Relaxed structures: amorphous Al39Nb23Hf21Ti17 oxide

A learned potential made each cell by melting and quenching, and DFT then relaxed it at 0 K.

A cell of the glass, with its volume free (Al14Hf7Nb8O67Ti6), relaxed in r2SCAN+rVV10:
102
Lattice="10.4921 0 0 0 10.4921 0 0 0 10.4921" pbc="T T T"
Al 3.937 3.043 0.414
O 0.904 5.605 0.428
O 9.309 10.308 0.631
O 3.083 7.53 0.724
Nb 6.728 1.258 0.781
Al 1.508 2.147 0.871
Hf 4.825 6.496 0.886
Al 9.762 8.614 0.968
O 3.836 4.732 1.057
O 8.927 4.716 1.151
O 10.476 2.841 1.361
O 6.474 10.054 1.362
O 1.044 0.572 1.498
O 5.222 2.159 1.455
O 8.364 7.732 1.539
O 6.448 5.595 1.632
Al 0.132 4.674 1.792
O 2.914 2.535 1.863
O 3.402 9.969 1.856
O 0.742 8.384 2.044
O 7.846 1.934 2.102
Ti 8.046 6.078 2.141
Hf 9.659 1.176 2.461
O 5.206 7.791 2.525
Al 3.069 4.458 2.653
Nb 1.808 9.914 2.871
O 10.213 5.987 3.014
O 1.378 4.114 3.091
O 2.903 6.203 3.099
O 8.433 10.102 3.193
Ti 4.262 1.778 3.294
Hf 6.43 9.345 3.285
Al 1.205 7.038 3.381
O 5.513 0.546 3.646
O 4.379 3.678 3.587
O 0.247 0.063 3.92
O 2.667 0.881 3.911
Al 4.102 7.28 3.912
O 9.757 2.653 4.048
O 7.848 6.354 4.025
O 2.365 8.38 4.042
O 10.331 8.038 4.527
O 6.679 3.394 4.826
O 5.107 5.916 4.816
Al 9.533 6.405 4.77
O 5.07 8.52 4.842
Ti 9.138 9.75 4.923
Hf 0.816 3.91 5.024
O 7.549 8.808 5.051
O 1.117 6.064 5.181
O 4.207 2.051 5.344
Nb 8.317 2.702 5.404
Nb 4.885 4.017 5.538
O 2.839 4.314 5.498
O 9.451 4.706 5.493
O 8.372 0.857 5.601
Hf 6.682 6.996 5.651
Ti 2.627 1.192 5.876
Ti 1.248 8.475 5.916
O 1.059 2.11 6.079
O 2.681 9.86 6.219
O 3.217 7.451 6.306
O 8.723 6.911 6.41
Al 4.321 8.898 6.43
O 10.286 9.431 6.558
O 6.885 5.322 6.893
Nb 2.461 5.802 6.91
O 8.597 3.216 7.145
O 5.614 3.025 7.161
O 4.257 5.089 7.226
Al 8.705 5.079 7.189
O 5.759 7.936 7.24
O 0.927 7.378 7.286
O 1.156 4.308 7.401
O 5.104 10.205 7.359
O 2.955 1.749 7.671
Hf 9.557 7.943 8.095
Hf 4.88 1.469 8.28
Ti 1.204 2.441 8.29
O 8.471 9.814 8.434
Nb 5.931 4.627 8.539
O 9.688 5.846 8.461
Nb 6.564 9.048 8.652
O 0.286 1.025 8.802
O 2.18 6.043 8.868
O 7.659 7.608 8.954
Al 0.641 5.073 9.151
O 10.375 3.5 9.346
O 7.576 4.403 9.302
O 2.333 8.921 9.35
O 6.384 0.488 9.373
Al 9.222 0.545 9.486
O 5.221 5.996 9.493
O 5.103 3.142 9.574
O 2.283 2.83 9.929
O 0.001 8 9.946
O 3.881 0.743 9.986
O 5.283 8.547 10.035
O 8.277 1.949 10.056
Al 8.863 3.599 10.246
Al 1.682 7.242 10.176
Nb 3.632 9.451 10.479

A cell of the glass, with its volume free (Al14Hf7Nb8O67Ti6), relaxed in r2SCAN+rVV10:
102
Lattice="10.6186 0 0 0 10.6186 0 0 0 10.6186" pbc="T T T"
Al 1.871 9.417 0.168
O 9.313 2.955 0.281
Ti 0.242 7.191 0.283
O 9.162 6.017 0.624
O 1.934 7.755 0.582
Al 4.161 3.817 0.664
Hf 8.987 9.992 0.829
O 7.475 1.03 0.915
Al 7.635 7.036 0.946
O 5.778 7.067 1.204
O 5.14 2.498 1.313
O 0.83 3.556 1.384
O 2.226 10.513 1.444
O 7.276 4.404 1.5
O 10.019 8.28 1.712
Hf 4.199 0.654 1.862
O 10.309 0.763 1.892
Al 10.064 2.579 1.915
O 3.487 4.584 2.121
O 5.367 9.658 2.259
Hf 6.879 2.452 2.435
Al 5.222 7.974 2.621
O 8.025 9.496 2.616
Al 1.999 3.552 2.668
O 7.848 6.866 2.741
O 2.798 1.967 2.83
O 8.837 3.253 2.971
Nb 1.315 0.669 3.061
O 3.595 7.508 3.146
O 5.613 1.121 3.36
O 0.506 2.466 3.494
Al 3.259 5.791 3.487
O 1.651 4.945 3.627
Hf 9.328 8.133 3.583
Hf 8.028 5.08 3.724
O 3.031 10.21 3.708
O 8.011 1.171 3.803
O 0.802 8.473 3.931
Nb 6.742 10.27 3.937
O 6.333 3.718 3.974
O 9.777 6.209 4.177
O 6.033 8.251 4.253
Nb 2.481 8.638 4.626
O 0.587 0.24 4.7
O 4.513 5.633 4.767
Al 0.668 5.708 4.831
Nb 9.433 2.301 4.958
O 2.121 6.703 5.141
O 8.66 9.302 5.096
O 8.912 3.955 5.35
O 7.031 5.811 5.275
O 4.637 2.06 5.598
Nb 5.194 3.807 5.593
Ti 5.87 7.056 5.734
O 6.326 10.572 5.776
O 3.089 4.075 5.974
O 0.457 2.291 6.059
O 4.059 7.732 6.243
O 8.642 1.289 6.29
O 2.239 9.559 6.281
Al 1.251 0.544 6.359
O 0.694 4.994 6.401
Ti 3.181 5.907 6.619
Al 8.961 10.207 6.58
Al 1.717 3.279 6.784
Ti 5.601 1.137 7.039
O 6.359 3.254 6.962
O 2.38 1.583 7.274
O 4.914 5.255 7.279
O 9.222 6.496 7.303
O 6.64 7.531 7.302
O 10.592 10.433 7.338
O 2.173 6.843 7.843
O 4.396 10.581 7.785
O 8.386 9.292 7.944
Hf 3.481 8.769 7.968
Nb 0.275 5.78 8.2
O 1.673 4.105 8.339
O 6.76 0.968 8.508
O 4.536 2.525 8.485
Al 5.582 3.991 8.527
Nb 8.174 7.579 8.457
O 9.744 4.442 8.947
Al 0.177 0.069 9.059
O 2.185 9.93 9.098
Nb 3.164 1.4 9.162
O 10.27 7.44 9.161
O 4.503 7.797 9.29
O 1.065 1.543 9.501
O 7.076 3.485 9.48
O 9.171 0.586 9.651
Ti 7.722 1.674 9.789
O 7.107 6.245 9.769
Hf 0.741 3.494 10.021
O 4.828 4.868 10.025
O 0.972 5.601 10.178
Al 5.333 6.566 10.157
O 0.143 9.566 10.433
O 4.136 0.451 10.46
O 2.869 2.907 10.463
O 8.021 8.458 10.502
Ti 8.269 4.529 10.557

A cell of the glass, with its volume free (Al12Hf8Nb8O66Ti6), relaxed in r2SCAN+rVV10:
100
Lattice="10.6204 0 0 0 10.6204 0 0 0 10.6204" pbc="T T T"
O 7.447 0.832 0.007
Ti 7.644 2.694 0.014
O 2.515 2.592 0.095
O 8.231 4.462 0.387
O 0.744 8.49 0.401
O 5.362 2.333 0.503
O 3.465 6.875 0.624
O 8.892 9.335 0.898
O 0.01 3.457 1.104
O 5.699 10.29 1.331
Ti 3.835 2.584 1.433
Hf 4.983 8.442 1.447
Al 9.689 4.979 1.57
O 0.667 5.959 1.628
Nb 0.096 9.952 1.603
Al 5.424 5.179 1.727
O 8.798 6.647 1.69
Nb 1.948 7.242 1.753
Hf 7.591 0.05 1.975
O 7.809 2.179 2.032
O 1.226 0.733 2.109
O 3.272 9.054 2.07
O 5.629 6.798 2.33
O 4.155 4.149 2.392
O 3.679 1.371 2.672
O 6.851 4.818 2.712
Al 7.383 6.711 2.798
O 7.153 8.624 2.816
O 9.448 0.032 2.918
O 1 8.848 2.892
O 9.296 4.528 3.306
O 2.761 6.656 3.314
Hf 2.551 10.438 3.34
Hf 7.677 3.232 3.685
O 6.806 0.322 3.932
O 5.72 2.706 4.12
O 2.31 4.281 4.398
Al 10.039 0.44 4.515
Ti 4.043 3.774 4.475
O 7.96 6.671 4.509
O 0.337 6.489 4.564
O 9.219 2.012 4.677
Al 9.448 5.612 4.698
O 4.076 10.213 4.708
O 1.183 0.341 4.828
Hf 7.223 9.064 4.813
Nb 2.028 6.078 5.067
O 5.551 7.857 5.14
Ti 5.362 1.172 5.158
O 9.203 9.659 5.287
O 3.614 2.086 5.366
O 4.555 5.223 5.427
O 2.731 7.813 5.698
O 7.131 4.408 5.765
O 9.76 4.517 6.049
Hf 6.351 6.221 6.147
Ti 4.141 8.818 6.06
Al 9.722 2.76 6.191
O 6.234 10.256 6.203
Hf 2.145 1.091 6.548
O 0.698 2.339 6.596
O 6.024 2.086 6.675
O 7.691 7.934 6.664
O 1.649 5.274 6.846
O 10.213 7.088 7.071
Nb 9.393 8.784 7.082
O 8.417 2.228 7.228
O 0.607 9.786 7.229
O 3.619 10.306 7.228
Al 7.222 3.511 7.357
Ti 7.046 0.648 7.553
O 4.61 7.964 7.746
O 8.504 10.31 7.827
O 3.266 2.728 7.92
Hf 10.252 5.335 7.957
Al 2.373 4.214 8.05
O 8.306 4.928 8.14
O 5.921 5.771 8.119
O 1.648 0.944 8.665
Al 4.264 9.57 8.798
O 5.894 10.593 8.786
O 0.84 3.85 8.93
O 3.195 5.508 8.92
O 9.864 8.698 9.045
O 6.736 3.339 9.135
Nb 0.968 9.701 9.117
O 2.56 8.851 9.155
Al 3.109 1.695 9.311
Nb 4.561 6.62 9.302
Al 7.198 5.215 9.565
O 9.273 2.401 9.732
O 10.178 6.173 9.823
O 7.596 7.034 9.845
O 3.926 0.354 10.009
O 5.045 8.425 10.083
Nb 0.38 2.462 10.285
O 0.235 0.387 10.501
Al 5.647 0.637 10.457
O 5.627 5.441 10.585
Nb 9.162 7.566 10.563

A cell of the glass, with its volume free (Al14Hf7Nb8O67Ti6), relaxed in r2SCAN+rVV10:
102
Lattice="10.5829 0 0 0 10.5829 0 0 0 10.5829" pbc="T T T"
O 1.606 6.624 0.094
O 5.76 0.3 0.272
O 6.948 3.613 0.34
O 4.55 3.088 0.373
Nb 0.716 8.332 0.532
O 2.077 3.957 0.613
Nb 4.191 1.251 0.706
O 10.239 2.036 0.67
O 10.236 9.92 0.862
O 5.725 8.399 1.159
O 9.429 4.341 1.285
Al 3.883 8.518 1.372
O 8.19 0.415 1.48
O 2.196 9.286 1.47
O 5.762 5.644 1.728
Ti 6.958 7.03 1.733
Al 5.758 3.637 1.778
O 2.705 1.446 2.028
Nb 9.834 1.147 2.194
O 3.457 6.991 2.174
O 0.422 7.589 2.347
Hf 6.416 10.316 2.259
O 5.817 1.836 2.357
O 4.281 10.065 2.369
Hf 2.339 3.457 2.545
O 4.221 4.087 2.801
O 7.622 8.703 2.779
Ti 8.747 4.514 2.852
O 8.282 6.338 2.854
Al 2.44 10.396 2.932
O 6.943 3.997 3.149
O 1.404 5.183 3.109
O 8.799 2.344 3.178
Al 1.977 6.894 3.195
O 0.387 10.474 3.232
Ti 4.663 5.927 3.366
O 0.857 2.455 3.644
Al 0.13 8.777 3.666
O 5.924 7.142 3.8
O 1.844 8.577 4.12
O 7.096 0.457 4.161
Ti 6.976 2.39 4.162
Al 7.84 7.606 4.25
O 9.702 4.716 4.442
O 3.233 6.554 4.527
O 2.676 0.502 4.583
O 2.584 3.763 4.831
Al 0.905 4.718 4.815
O 9.566 8.034 4.751
O 5.262 2.404 4.995
O 5.097 5.205 5.249
O 4.263 8.845 5.402
Nb 1.433 1.93 5.467
O 7.559 6.215 5.499
O 1.047 6.334 5.527
O 7.742 3.169 5.612
O 7.007 8.642 5.575
Al 8.464 4.747 5.754
Al 7.044 10.35 5.766
Nb 4.231 3.611 5.88
Nb 2.595 7.769 5.995
Ti 3.842 10.572 6.044
Hf 5.719 7.115 6.075
O 0.627 3.582 6.248
Al 10.16 7.148 6.221
O 0.112 0.948 6.274
O 5.569 0.342 6.58
O 3.044 1.917 6.571
O 0.908 8.21 6.931
O 9.551 5.462 6.986
O 7.969 0.48 7.081
O 3.806 6.984 7.118
O 2.821 9.726 7.253
O 9.199 7.881 7.544
Al 9.531 1.131 7.625
O 4.622 4.109 7.613
Al 0.068 4.244 7.874
O 6.51 6.993 7.979
O 9.828 2.721 8.337
O 1.715 4.756 8.428
Al 0.013 8.764 8.373
Hf 6.42 0.414 8.582
O 7.387 4.506 8.644
O 5.045 9.494 8.572
O 9.984 10.389 8.707
O 5.61 2.168 8.793
Hf 8.508 6.458 8.805
Al 3.195 9.522 9.041
Nb 5.713 3.957 9.286
O 9.809 4.999 9.399
O 1.496 8.999 9.417
O 8.109 1.317 9.604
Hf 5.743 7.932 9.631
O 7.416 9.341 9.576
O 4.502 5.49 9.795
O 3.261 0.529 9.898
O 9.839 7.885 9.886
Nb 2.559 5.237 9.98
Hf 8.863 3.345 10.17
O 3.796 8.217 10.184
Ti 8.822 10.313 10.224
O 7.394 6.809 10.512

A cell of the glass, with its volume free (Al14Hf7Nb8O67Ti6), relaxed in r2SCAN+rVV10:
102
Lattice="10.507 0 0 0 10.507 0 0 0 10.507" pbc="T T T"
O 8.66 0.343 0.133
Hf 5.021 9.826 0.213
O 1.02 10.223 0.344
O 3.576 0.836 0.418
O 6.086 1.121 0.378
Hf 4.568 2.837 0.445
O 9.965 7.685 0.409
O 3.355 8.511 0.447
O 8.439 3.926 0.499
O 3.649 4.852 0.742
Ti 5.289 5.799 0.661
Al 10.212 0.683 0.907
O 6.621 8.768 0.993
Hf 1.43 8.342 1.184
O 7.257 6.248 1.44
O 5.806 4.255 1.585
Ti 7.492 1.032 1.709
O 1.873 1.748 2.083
O 4.749 6.867 2.167
Al 3.512 0.703 2.294
Ti 7.868 4.673 2.282
O 4.771 9.842 2.3
O 9.405 0.864 2.407
O 4.451 2.283 2.414
O 7.307 2.623 2.45
O 1.747 6.759 2.519
O 2.379 9.728 2.463
O 9.519 5.232 2.644
Hf 6.06 8.407 2.942
O 6.962 0.113 3.163
O 8.123 7.985 3.227
O 0.357 8.856 3.229
Al 5.677 3.258 3.307
O 1.893 4.536 3.424
Al 0.512 5.71 3.356
Nb 1.678 2.632 3.713
Hf 3.454 6.125 3.665
O 10.412 2.838 3.824
O 6.988 4.504 3.969
O 3.201 0.811 4.081
Al 9.645 1.204 4.12
O 4.55 4.447 4.263
Nb 1.998 9.656 4.284
Nb 9.425 8.396 4.404
O 5.614 6.832 4.58
O 2.935 8.014 4.638
O 0.804 0.726 4.727
O 5.592 1.926 4.746
O 8.904 10.165 4.837
O 0.036 6.625 4.882
O 6.379 9.118 4.91
O 8.244 1.946 4.963
Nb 6.857 0.464 5.196
Al 5.944 5.174 5.27
O 2.557 2.845 5.476
O 2.628 5.744 5.628
O 9.16 4.381 5.691
Ti 4.002 1.431 5.751
O 0.732 8.947 5.838
Al 6.592 7.662 5.911
O 8.418 7.823 6.036
Ti 1.643 7.209 6.283
O 2.801 10.359 6.274
O 5.184 0.113 6.398
Al 3.152 4.213 6.503
Nb 8.685 2.887 6.679
O 6.96 5.981 6.679
O 10.355 1.782 6.814
Hf 9.119 6.044 6.835
O 6.872 3.228 6.858
O 4.841 4.945 6.913
Nb 0.878 0.256 7.013
O 7.626 0.509 7.005
O 5.338 7.881 7.122
Al 4.169 9.271 7.139
O 4.121 2.556 7.213
O 2.733 8.072 7.492
O 0.474 6.645 7.567
Al 5.468 3.458 7.803
O 9.35 4.299 8.046
O 2.307 4.542 7.999
Al 5.448 6.341 8.054
O 10.039 9.844 8.108
O 1.8 0.776 8.484
Nb 8.414 0.051 8.683
O 8.589 2.103 8.727
O 8.873 6.675 8.837
O 4.282 9.406 8.889
O 7.369 9.117 9.103
O 4.01 6.294 9.205
Al 3.187 7.892 9.276
O 5.54 3.753 9.465
Al 0.05 6.67 9.451
O 6.349 6.482 9.622
Ti 2.434 4.882 9.703
Nb 9.622 3.48 9.765
O 1.693 7.114 9.901
O 2.705 2.979 10.049
O 0.473 4.927 10.006
Al 1.961 1.305 10.209
O 0.264 2.102 10.465
Hf 7.922 7.526 10.453

A cell of the glass, with its volume free (Al14Hf8Nb8O67Ti5), relaxed in r2SCAN+rVV10:
102
Lattice="10.5577 0 0 0 10.5577 0 0 0 10.5577" pbc="T T T"
O 9.944 6.702 0.136
O 1.013 8.523 0.173
Al 8.069 6.428 0.422
Al 8.429 3.6 0.504
O 4.325 0.593 0.646
O 1.015 4.353 0.611
Al 4.997 4.992 0.55
Ti 2.777 7.663 0.728
Hf 1.104 2.269 0.786
O 9.018 9.617 0.806
O 4.714 3.195 0.934
Hf 7.04 9.244 0.927
O 4.373 6.718 0.95
Al 5.853 1.693 1.168
O 9.675 2.504 1.207
O 8.871 5.055 1.334
Al 0.093 5.644 1.43
Nb 0.143 9.617 1.416
O 7.217 2.832 1.533
O 3.07 9.174 1.642
O 7.248 7.307 1.777
O 1.737 6.571 1.916
O 1.398 0.522 2.078
O 7.24 0.432 2.181
Ti 3.375 0.364 2.258
O 5.246 5.027 2.441
O 2.494 2.415 2.542
O 5.68 9.108 2.613
Hf 5.546 6.97 2.84
O 4.967 1.434 2.89
Hf 8.583 2.023 2.91
Hf 4.216 3.394 3.041
O 0.045 8.54 2.994
O 9.782 0.389 3.219
O 0.052 5.529 3.257
O 3.714 7.472 3.753
O 10.382 2.803 3.911
Hf 1.874 6.408 3.944
Nb 6.55 10.353 3.947
O 2.924 10.478 4.016
Hf 1.121 1.257 4.068
O 8.078 3.792 4.155
O 2.972 4.652 4.238
Al 9.756 9.387 4.344
O 7.965 9.289 4.358
O 7.289 1.505 4.499
O 6.061 6.491 4.74
Nb 9.841 4.601 4.755
O 5.164 3.321 4.894
Nb 3.597 8.91 5.123
O 1.788 8.062 5.187
O 5.226 9.953 5.209
O 0.399 10.405 5.295
O 8.816 5.966 5.389
O 2.131 2.183 5.638
Nb 6.828 3.275 5.581
O 0.994 5.169 5.575
O 9.873 8.37 5.922
Nb 2.593 4.091 6.287
Ti 5.828 6.495 6.5
O 4.314 7.761 6.515
O 9.53 3.588 6.561
O 2.809 9.962 6.573
O 3.87 5.358 6.748
Al 8.968 7.09 6.716
O 6.778 2.003 6.871
Nb 0.886 9.217 6.859
O 6.625 4.708 7.037
O 7.309 7.491 7.113
Al 2.77 1.111 7.238
O 3.475 2.804 7.493
O 1.12 0.53 7.743
O 1.632 7.616 7.654
O 6.515 9.852 7.938
O 1.524 4.503 7.977
O 9.794 6.181 8.042
Ti 10.048 4.147 8.148
O 8.798 0.848 8.429
Hf 3.437 6.793 8.356
O 10.271 8.975 8.406
Nb 6.985 0.953 8.503
O 5.432 6.81 8.489
O 3.975 0.767 8.648
Al 6.556 8.195 8.711
Al 6.72 4.34 8.821
Al 10.455 0.991 8.895
O 0.084 2.74 9.14
O 5.869 2.809 9.068
Al 4.106 2.611 9.206
O 8.411 3.896 9.25
Ti 0.291 7.42 9.231
O 3.306 8.508 9.506
O 3.924 4.813 9.569
Al 2.133 4.497 9.757
O 1.949 6.353 9.787
Al 4.212 10.006 9.815
O 7.775 7.829 9.903
O 2.527 2.715 10.001
O 5.633 9.017 10.114
O 6.733 0.761 10.371
O 6.638 5.239 10.38
O 0.485 0.541 10.458
